Relaxed crystal structures

In4SeS5 (Pmmn), relaxed in r2SCANh:
{"group": "Pmmn", "origin": 2, "cell": {"a": 7.764, "b": 10.345, "c": 6.124}, "sites": [["In", "4e", 0.25, 0.5099, 0.0136], ["In", "4f", 0.0013, 0.25, 0.5011], ["Se", "2a", 0.25, 0.25, 0.7781], ["S", "2b", 0.25, 0.75, 0.2443], ["S", "8g", 0.0038, 0.5653, 0.7549]]}

In4SeS5 (Imma), relaxed in r2SCANh:
{"group": "Imma", "cell": {"a": 7.716, "b": 7.665, "c": 32.688}, "sites": [["In", "4a", 0, 0, 0], ["In", "4d", 0.25, 0.25, 0.75], ["In", "4e", 0, 0.25, 0.2045], ["In", "4e", 0, 0.25, 0.5447], ["In", "8h", 0, 0.9825, 0.3313], ["In", "8i", 0.2374, 0.25, 0.0829], ["S", "8h", 0, 0.9923, 0.2502], ["S", "8i", 0.2456, 0.25, 0.0017], ["Se", "8h", 0, -0.0021, 0.0806], ["S", "8i", 0.2643, 0.25, 0.8273], ["S", "8h", 0, 0.0195, 0.4123], ["S", "8i", 0.2738, 0.25, 0.164]]}

ScInTe3 (Cmc21), relaxed in r2SCANh:
{"group": "Cmc2_1", "cell": {"a": 4.307, "b": 22.443, "c": 7.097}, "sites": [["Sc", "4a", 0, 0.1695, 0], ["In", "4a", 0, 0.3788, 0.0774], ["Te", "4a", 0, 0.0635, 0.7513], ["Te", "4a", 0, 0.2694, 0.2779], ["Te", "4a", 0, 0.3926, 0.6935]]}

ScInS3 (Cmc21), relaxed in r2SCANh:
{"group": "Cmc2_1", "cell": {"a": 3.881, "b": 19.518, "c": 6.343}, "sites": [["Sc", "4a", 0, 0.1714, 0], ["In", "4a", 0, 0.3862, 0.0612], ["S", "4a", 0, 0.0652, 0.7442], ["S", "4a", 0, 0.2738, 0.2663], ["S", "4a", 0, 0.3887, 0.6828]]}

ScInS3 (I41/amd), relaxed in r2SCANh:
{"group": "I4_1/amd", "origin": 2, "cell": {"a": 7.623, "c": 32.086}, "sites": [["In", "8c", 0, 0, 0], ["In", "8e", 0, 0.25, 0.2045], ["Sc", "16h", 0, 0.9817, 0.3329], ["S", "16h", 0, 0.9925, 0.2513], ["S", "16h", 0, 0.0183, 0.0794], ["S", "16h", 0, 0.0223, 0.4134]]}

ScInTe3 (C2/m), relaxed in r2SCANh:
{"group": "C2/m", "cell": {"a": 18.598, "b": 4.368, "c": 8.459, "beta": 102.35}, "sites": [["In", "4i", 0.0869, 0, 0.8134], ["Sc", "4i", 0.3355, 0, 0.6758], ["Te", "4i", 0.1834, 0, 0.1109], ["Te", "4i", 0.5058, 0, 0.2553], ["Te", "4i", 0.828, 0, 0.4318]]}
